Relaxed crystal structures

Ag2BeSiSe4 (I-4), relaxed in r2SCAN:
{"group": "I-4", "cell": {"a": 5.907, "c": 10.243}, "sites": [["Ag", "2a", 0, 0, 0], ["Ag", "2c", 0, 0.5, 0.25], ["Be", "2b", 0, 0, 0.5], ["Si", "2d", 0, 0.5, 0.75], ["Se", "8g", 0.1946, 0.2484, 0.6219]]}

Ag2CdSiSeS3 (Pmn21), relaxed in r2SCAN:
{"group": "Pmn2_1", "cell": {"a": 7.689, "b": 7.092, "c": 6.735}, "sites": [["Ag", "4b", 0.2781, 0.3305, 0], ["Cd", "2a", 0, 0.8581, 0.9736], ["Si", "2a", 0, 0.1773, 0.4664], ["Se", "2a", 0, 0.19, 0.8042], ["S", "2a", 0, 0.8973, 0.3537], ["S", "4b", 0.2259, 0.3299, 0.3699]]}
